Relaxed structures from a DFT study of the step N-H* + SiMe3(NMe2) → N-SiMe3* + HNMe2 on Si(100)-(2×1), with one NH2 and one H on each dimer, and every NH2 on the same side of the row

They can include metastable forms, forms that only their symmetry keeps from distorting, and reference structures, such as a clean host or a free molecule. Many lattices were held, and may come from another functional. Learned potentials proposed many of the starting structures, and made any amorphous part.

A slab (3 C, 36 H, 4 N and 57 Si atoms), relaxed in r2SCAN+rVV10 with the first 32 atoms held:
100
Lattice="10.8715 0 0 0 10.8715 0 0 0 24" pbc="T T F"
H 0.806 0.806 4.755
H 6.239 0.804 4.75
H 1.912 1.912 4.755
H 7.35 1.914 4.75
H 3.524 3.524 4.755
H 8.957 3.522 4.75
H 4.63 4.63 4.755
H 10.068 4.632 4.75
H 0.804 6.239 4.75
H 6.242 6.242 4.755
H 7.348 7.348 4.755
H 1.914 7.35 4.75
H 3.522 8.957 4.75
H 8.959 8.959 4.755
H 4.632 10.068 4.75
H 10.066 10.066 4.755
Si 0 0 5.678
Si 5.436 0 5.678
Si 2.718 2.718 5.678
Si 8.154 2.718 5.678
Si 0 5.436 5.678
Si 5.436 5.436 5.678
Si 2.718 8.154 5.678
Si 8.154 8.154 5.678
Si 4.077 1.359 7.037
Si 9.513 1.359 7.037
Si 1.359 4.077 7.037
Si 6.795 4.077 7.037
Si 4.077 6.795 7.037
Si 9.513 6.795 7.037
Si 1.359 9.513 7.037
Si 6.795 9.513 7.037
Si 8.13 0.022 8.39
Si 5.447 2.698 8.395
Si 10.851 2.743 8.396
Si 8.185 5.413 8.389
Si 2.692 5.457 8.395
Si 0.024 8.121 8.389
Si 5.413 8.178 8.391
Si 2.74 10.859 8.393
Si 1.367 1.373 9.678
Si 4.059 4.07 9.682
Si 6.804 6.796 9.656
Si 9.511 9.501 9.654
Si 6.791 1.362 9.821
Si 9.524 4.087 9.836
Si 1.351 6.784 9.836
Si 4.074 9.518 9.825
Si 2.697 2.736 11.039
Si 5.454 5.425 10.958
Si 8.159 8.149 10.984
Si 0.015 10.847 10.954
Si 5.437 0.002 11.222
Si 8.158 2.719 11.209
Si 2.718 8.147 11.212
Si 0.012 5.426 11.268
Si 9.601 1.273 12.406
Si 4.182 6.732 12.42
Si 4.008 1.426 12.484
Si 6.735 4.151 12.461
Si 9.437 6.87 12.487
Si 6.876 9.448 12.463
Si 1.293 9.58 12.464
Si 1.429 4.015 12.585
Si 2.204 0.506 13.679
Si 0.442 2.182 13.737
Si 4.947 3.225 13.681
Si 3.296 4.987 13.72
Si 7.629 5.951 13.684
Si 5.94 7.675 13.695
Si 10.36 8.676 13.686
Si 8.668 10.4 13.681
H 2.576 0.101 15.073
H 5.34 2.859 15.081
H 7.972 5.571 15.088
H 10.733 8.319 15.092
N 8.357 0.091 15.315
N 10.642 2.407 15.317
N 3.18 5.633 15.339
N 5.594 8.162 15.331
H 7.654 0.821 15.385
H 0.404 5.419 15.443
H 2.664 6.502 15.419
H 5.138 9.059 15.446
H 9.936 1.695 15.514
H 5.11 7.467 15.89
H 8.124 10.238 15.986
H 2.88 5.011 16.078
H 2.726 2.902 16.161
C 0.067 5.113 16.438
H 9.874 5.356 16.504
Si 0.307 3.279 16.713
C 2.104 2.864 17.063
H 0.595 5.726 17.175
H 2.17 1.835 17.432
H 2.559 3.513 17.819
H 9.073 2.94 17.971
C 10.129 2.72 18.152
H 10.225 1.643 18.319
H 10.418 3.228 19.076

A slab (3 C, 36 H, 4 N and 57 Si atoms), relaxed in rev-vdW-DF2 with the first 32 atoms held:
100
Lattice="10.8715 0 0 0 10.8715 0 0 0 24" pbc="T T F"
H 0.806 0.806 4.755
H 6.239 0.804 4.75
H 1.912 1.912 4.755
H 7.35 1.914 4.75
H 3.524 3.524 4.755
H 8.957 3.522 4.75
H 4.63 4.63 4.755
H 10.068 4.632 4.75
H 0.804 6.239 4.75
H 6.242 6.242 4.755
H 7.348 7.348 4.755
H 1.914 7.35 4.75
H 3.522 8.957 4.75
H 8.959 8.959 4.755
H 4.632 10.068 4.75
H 10.066 10.066 4.755
Si 0 0 5.678
Si 5.436 0 5.678
Si 2.718 2.718 5.678
Si 8.154 2.718 5.678
Si 0 5.436 5.678
Si 5.436 5.436 5.678
Si 2.718 8.154 5.678
Si 8.154 8.154 5.678
Si 4.077 1.359 7.037
Si 9.513 1.359 7.037
Si 1.359 4.077 7.037
Si 6.795 4.077 7.037
Si 4.077 6.795 7.037
Si 9.513 6.795 7.037
Si 1.359 9.513 7.037
Si 6.795 9.513 7.037
Si 8.13 0.022 8.401
Si 5.446 2.698 8.406
Si 10.852 2.743 8.407
Si 8.186 5.413 8.4
Si 2.693 5.456 8.406
Si 0.023 8.121 8.399
Si 5.414 8.178 8.403
Si 2.74 10.859 8.404
Si 1.37 1.375 9.701
Si 4.058 4.069 9.705
Si 6.806 6.796 9.677
Si 9.511 9.501 9.676
Si 6.791 1.363 9.839
Si 4.073 9.517 9.843
Si 9.526 4.088 9.854
Si 1.351 6.783 9.854
Si 5.456 5.423 10.988
Si 8.16 8.147 11.017
Si 0.019 10.846 10.984
Si 2.696 2.737 11.077
Si 5.437 0.003 11.247
Si 8.16 2.72 11.233
Si 2.716 8.147 11.238
Si 0.014 5.426 11.296
Si 9.603 1.277 12.44
Si 4.012 1.423 12.525
Si 6.74 4.149 12.499
Si 4.182 6.735 12.455
Si 9.44 6.869 12.529
Si 6.874 9.452 12.499
Si 1.296 9.578 12.504
Si 1.427 4.02 12.632
Si 2.209 0.503 13.732
Si 4.956 3.22 13.732
Si 7.631 5.95 13.736
Si 5.938 7.68 13.741
Si 10.363 8.678 13.739
Si 8.664 10.406 13.724
Si 0.44 2.183 13.787
Si 3.303 4.99 13.768
H 2.589 0.086 15.135
H 5.359 2.846 15.141
H 7.974 5.561 15.15
H 10.742 8.317 15.156
N 8.345 0.117 15.367
H 7.622 0.842 15.426
N 10.619 2.402 15.372
N 3.207 5.648 15.399
N 5.587 8.177 15.388
H 0.416 5.435 15.508
H 2.665 6.511 15.489
H 5.13 9.086 15.497
H 9.908 1.679 15.564
H 5.083 7.479 15.943
H 8.114 10.259 16.048
H 2.719 2.897 16.242
H 2.937 5.013 16.153
C 0.045 5.125 16.499
H 9.841 5.366 16.532
Si 0.282 3.28 16.781
C 2.086 2.856 17.146
H 0.553 5.74 17.262
H 2.149 1.819 17.517
H 2.535 3.511 17.913
H 9.023 2.943 18.032
C 10.087 2.724 18.222
H 10.187 1.641 18.399
H 10.373 3.246 19.151

A slab (3 C, 36 H, 4 N and 57 Si atoms), relaxed in PBEsol with the first 32 atoms held:
100
Lattice="10.8715 0 0 0 10.8715 0 0 0 24" pbc="T T F"
H 0.806 0.806 4.755
H 6.239 0.804 4.75
H 1.912 1.912 4.755
H 7.35 1.914 4.75
H 3.524 3.524 4.755
H 8.957 3.522 4.75
H 4.63 4.63 4.755
H 10.068 4.632 4.75
H 0.804 6.239 4.75
H 6.242 6.242 4.755
H 7.348 7.348 4.755
H 1.914 7.35 4.75
H 3.522 8.957 4.75
H 8.959 8.959 4.755
H 4.632 10.068 4.75
H 10.066 10.066 4.755
Si 0 0 5.678
Si 5.436 0 5.678
Si 2.718 2.718 5.678
Si 8.154 2.718 5.678
Si 0 5.436 5.678
Si 5.436 5.436 5.678
Si 2.718 8.154 5.678
Si 8.154 8.154 5.678
Si 4.077 1.359 7.037
Si 9.513 1.359 7.037
Si 1.359 4.077 7.037
Si 6.795 4.077 7.037
Si 4.077 6.795 7.037
Si 9.513 6.795 7.037
Si 1.359 9.513 7.037
Si 6.795 9.513 7.037
Si 8.128 0.025 8.388
Si 5.446 2.697 8.395
Si 10.849 2.745 8.394
Si 8.186 5.413 8.389
Si 2.691 5.459 8.393
Si 0.023 8.121 8.389
Si 5.411 8.18 8.39
Si 2.742 10.858 8.392
Si 1.369 1.377 9.673
Si 4.055 4.069 9.68
Si 6.804 6.799 9.654
Si 9.508 9.503 9.653
Si 6.792 1.362 9.82
Si 9.526 4.089 9.835
Si 1.35 6.783 9.834
Si 4.076 9.518 9.824
Si 0.021 10.847 10.948
Si 2.692 2.738 11.043
Si 5.456 5.421 10.953
Si 8.154 8.154 10.989
Si 5.442 0 11.221
Si 8.161 2.719 11.204
Si 2.719 8.146 11.205
Si 0.017 5.422 11.267
Si 9.61 1.279 12.396
Si 4.184 6.732 12.409
Si 4.013 1.425 12.473
Si 6.74 4.15 12.454
Si 9.44 6.87 12.476
Si 6.875 9.452 12.478
Si 1.3 9.58 12.455
Si 1.427 4.015 12.595
Si 2.208 0.51 13.665
Si 0.448 2.173 13.746
Si 4.947 3.227 13.666
Si 3.304 4.986 13.714
Si 7.63 5.956 13.671
Si 5.937 7.667 13.695
Si 10.364 8.679 13.669
Si 8.684 10.406 13.672
H 2.584 0.102 15.072
H 5.336 2.859 15.082
H 7.982 5.575 15.087
H 10.735 8.32 15.09
N 8.416 0.12 15.317
N 10.65 2.354 15.338
N 5.56 8.101 15.346
H 7.671 0.82 15.395
N 3.204 5.616 15.351
H 9.937 1.62 15.514
H 0.468 5.392 15.502
H 2.624 6.454 15.453
H 5.107 9.009 15.475
H 5.018 7.381 15.838
H 8.237 10.261 16.013
H 2.946 4.952 16.086
H 2.728 2.888 16.196
H 9.83 5.295 16.432
C 0.038 5.07 16.467
Si 0.296 3.235 16.745
C 2.103 2.855 17.11
H 0.49 5.686 17.266
H 2.194 1.828 17.505
H 2.544 3.538 17.859
H 9.049 2.879 18.007
C 10.117 2.666 18.186
H 10.226 1.582 18.36
H 10.409 3.187 19.114
